Relaxed structures: Ge0.875Sn0.125/Si0.3125Ge0.6875 on Si0.375Ge0.625(001)

Each layer is strained to the substrate's lattice, and an alloy is one quasirandom cell.

Bulk Si0.3125Ge0.6875, strained in its (001) plane (22 Ge and 10 Si atoms), relaxed in r2SCAN+rVV10:
32
Lattice="7.8743 0 0 0 7.8743 0 0 0 11.1617" pbc="T T T"
Si 0.03 0.025 0.686
Si 0.006 3.912 0.665
Ge 3.934 3.967 0.658
Ge 3.908 7.844 0.681
Si 1.947 0.001 2.06
Ge 5.929 0.006 2.054
Ge 1.942 3.936 2.065
Ge 5.934 3.931 2.059
Ge 1.987 1.938 3.476
Ge 5.886 1.964 3.5
Ge 1.952 5.936 3.452
Ge 5.923 5.91 3.475
Ge 0.004 1.939 4.913
Si 3.931 1.964 4.878
Ge 0.009 5.937 4.907
Ge 3.928 5.91 4.869
Ge 3.932 0.026 6.28
Ge 0.008 3.946 6.298
Ge 3.927 3.91 6.273
Si 0.004 7.868 6.304
Ge 1.942 0.003 7.708
Ge 1.969 3.934 7.731
Ge 5.904 3.961 7.707
Ge 5.931 7.851 7.685
Si 1.933 1.964 9.095
Ge 5.943 1.96 9.101
Si 1.986 5.91 9.09
Si 5.889 5.914 9.095
Ge 3.908 1.96 10.442
Si 3.933 5.915 10.421
Si 0.03 1.965 10.491
Ge 0.005 5.909 10.47

A superlattice of the two layers (77 Ge, 14 Si and 5 Sn atoms), relaxed in r2SCAN:
96
Lattice="7.8743 0 0 0 7.8743 0 0 0 34.4904" pbc="T T T"
Ge 3.951 3.909 0.742
Ge 3.947 0.023 0.773
Ge 7.864 3.961 0.752
Ge 7.871 7.845 0.783
Ge 1.965 3.96 2.147
Ge 5.914 3.943 2.212
Ge 1.967 7.848 2.203
Ge 5.915 7.859 2.229
Ge 1.891 1.995 3.537
Ge 5.992 1.967 3.632
Ge 1.993 5.872 3.649
Ge 5.889 5.896 3.693
Ge 0.053 1.99 5.095
Sn 3.894 1.985 5.114
Ge 0.026 5.88 5.081
Ge 3.918 5.87 5.158
Ge 0.105 7.86 6.479
Ge 0.029 3.949 6.577
Ge 3.812 7.793 6.612
Ge 3.922 3.995 6.709
Sn 5.935 0.049 8.019
Ge 5.95 3.917 8.039
Ge 1.937 3.971 8.122
Ge 1.918 7.831 8.108
Ge 1.89 1.964 9.503
Ge 6.002 2.066 9.575
Ge 1.947 5.903 9.632
Sn 5.898 5.838 9.725
Ge 0.028 1.992 11.074
Sn 3.927 1.988 11.091
Ge 0.103 5.893 11.18
Ge 3.812 5.888 11.215
Ge 0.023 0.01 12.538
Ge 0.045 3.935 12.578
Ge 3.892 3.994 12.712
Ge 3.914 7.817 12.67
Ge 5.951 3.974 14.032
Ge 5.951 7.839 14.016
Ge 1.919 3.945 14.113
Ge 1.921 7.871 14.064
Ge 6.005 1.962 15.404
Ge 1.868 1.959 15.476
Ge 1.927 5.919 15.542
Ge 5.946 5.915 15.529
Sn 3.954 1.962 16.939
Ge 3.937 5.916 16.934
Ge 7.857 1.96 16.985
Ge 7.873 5.917 17.032
Si 0.014 0.013 18.41
Si 7.867 3.927 18.378
Ge 3.946 4.027 18.448
Ge 3.916 7.787 18.469
Ge 1.924 3.944 19.802
Ge 5.952 3.953 19.822
Si 1.93 7.869 19.8
Ge 5.942 7.862 19.819
Ge 1.983 1.938 21.216
Ge 5.888 1.966 21.246
Ge 1.929 5.937 21.208
Ge 5.94 5.911 21.261
Si 3.929 1.965 22.624
Ge 3.92 5.91 22.621
Ge 0.004 1.938 22.667
Ge 0.014 5.938 22.694
Ge 3.929 0.028 24.036
Ge 3.924 3.909 24.03
Si 0.007 0 24.075
Ge 0.011 3.938 24.069
Ge 5.929 7.852 25.449
Ge 1.943 0.006 25.477
Ge 1.972 3.93 25.5
Ge 5.901 3.959 25.473
Si 1.935 1.963 26.867
Ge 5.944 1.959 26.873
Si 1.987 5.91 26.857
Si 5.89 5.915 26.863
Ge 3.906 1.957 28.211
Ge 0.008 5.908 28.245
Si 3.933 5.916 28.19
Si 0.035 1.965 28.265
Si 0.036 0.025 29.625
Si 0.01 3.91 29.607
Ge 3.933 3.965 29.583
Ge 3.905 7.844 29.616
Si 1.951 0 31.007
Ge 5.93 0.009 30.985
Ge 1.952 3.934 31.007
Ge 5.928 3.925 30.99
Ge 1.995 1.937 32.43
Ge 5.884 1.961 32.443
Ge 1.965 5.933 32.403
Ge 5.913 5.909 32.394
Si 3.94 1.957 33.842
Ge 3.948 5.914 33.83
Ge 7.868 5.913 33.817
Ge 0.001 1.956 33.855
